Relaxed crystal structures

YScSn6 (Fm-3m), relaxed in r2SCAN:
{"group": "Fm-3m", "cell": {"a": 9.305}, "sites": [["Y", "4a", 0, 0, 0], ["Sc", "4b", 0.5, 0.5, 0.5], ["Sn", "24d", 0, 0.25, 0.25]]}

YSn3As4 (Pm-3m), relaxed in r2SCAN:
{"group": "Pm-3m", "cell": {"a": 5.795}, "sites": [["Y", "1a", 0, 0, 0], ["Sn", "3c", 0, 0.5, 0.5], ["As", "1b", 0.5, 0.5, 0.5], ["As", "3d", 0.5, 0, 0]]}

YSn4As5 (I4/m), relaxed in r2SCAN:
{"group": "I4/m", "cell": {"a": 9.159, "c": 5.784}, "sites": [["Y", "2a", 0, 0, 0], ["Sn", "8h", 0.199, 0.4017, 0], ["As", "2b", 0, 0, 0.5], ["As", "8h", 0.3026, 0.1018, 0]]}

YSn3As4 (I4/mmm), relaxed in r2SCAN:
{"group": "I4/mmm", "cell": {"a": 5.789, "c": 11.613}, "sites": [["Y", "2a", 0, 0, 0], ["Sn", "2b", 0, 0, 0.5], ["Sn", "4d", 0, 0.5, 0.25], ["As", "4c", 0, 0.5, 0], ["As", "4e", 0, 0, 0.2542]]}

YPbSn2 (P4/mmm), relaxed in r2SCAN:
{"group": "P4/mmm", "cell": {"a": 4.802, "c": 4.672}, "sites": [["Y", "1a", 0, 0, 0], ["Pb", "1c", 0.5, 0.5, 0], ["Sn", "2e", 0, 0.5, 0.5]]}

YAlSn2 (P4/mmm), relaxed in PBEsol:
{"group": "P4/mmm", "cell": {"a": 4.547, "c": 4.45}, "sites": [["Y", "1a", 0, 0, 0], ["Al", "1c", 0.5, 0.5, 0], ["Sn", "2e", 0, 0.5, 0.5]]}

YAgSn2 (I4/mcm), relaxed in r2SCAN:
{"group": "I4/mcm", "cell": {"a": 6.53, "c": 8.87}, "sites": [["Y", "4a", 0, 0, 0.25], ["Ag", "4b", 0, 0.5, 0.25], ["Sn", "8h", 0.2036, 0.7036, 0]]}

YSn3Sb4 (Pm-3m), relaxed in PBEsol:
{"group": "Pm-3m", "cell": {"a": 6.135}, "sites": [["Y", "1a", 0, 0, 0], ["Sn", "3c", 0, 0.5, 0.5], ["Sb", "1b", 0.5, 0.5, 0.5], ["Sb", "3d", 0.5, 0, 0]]}
